Relaxed crystal structures

Be6B2Se9 (P31m), relaxed in r2SCAN:
{"group": "P31m", "cell": {"a": 6.235, "c": 8.747}, "sites": [["B", "2b", "1/3", "2/3", 0], ["Se", "2b", "1/3", "2/3", 0.2396], ["Se", "1a", 0, 0, 0.2343], ["Be", "3c", 0.3178, 0, 0.3253], ["Se", "3c", 0.3309, 0, 0.5814], ["Be", "3c", 0.6593, 0, 0.6685], ["Se", "3c", 0.6411, 0, 0.9254]]}

Be7B2Se10 (C2), relaxed in r2SCAN:
{"group": "C2", "cell": {"a": 5.146, "b": 24.974, "c": 5.072, "beta": 90.11}, "sites": [["B", "2b", 0, 0.5, 0.5], ["B", "2a", 0, 0.5946, 0], ["Be", "2b", 0, 0.0942, 0.5], ["Be", "2a", 0, 0.1986, 0], ["Be", "2b", 0, 0.697, 0.5], ["Be", "2a", 0, 0.8005, 0], ["Be", "2b", 0, 0.3036, 0.5], ["Be", "2a", 0, 0.407, 0], ["Be", "2b", 0, 0.9051, 0.5], ["Se", "4c", 0.2671, 0.0469, 0.2413], ["Se", "4c", 0.2565, 0.1448, 0.7657], ["Se", "4c", 0.2468, 0.2486, 0.2561], ["Se", "4c", 0.2539, 0.3527, 0.7569], ["Se", "4c", 0.2465, 0.457, 0.2623]]}

Be7B2Se10 (C2), relaxed in r2SCAN:
{"group": "C2", "cell": {"a": 11.471, "b": 5.086, "c": 11.212, "beta": 91.42}, "sites": [["B", "4c", 0.2952, 0, 0.0934], ["Be", "4c", 0.5927, -0.0109, 0.1895], ["Be", "4c", 0.8943, -0.0168, 0.2901], ["Be", "4c", 0.198, -0.0016, 0.3967], ["Be", "2b", 0, 0.4917, 0.5], ["Se", "4c", 0.1538, 0.2383, 0.04], ["Se", "4c", 0.4376, 0.2242, 0.1394], ["Se", "4c", 0.743, 0.2568, 0.2383], ["Se", "4c", 0.0463, 0.2397, 0.3442], ["Se", "4c", 0.348, 0.2466, 0.4503]]}
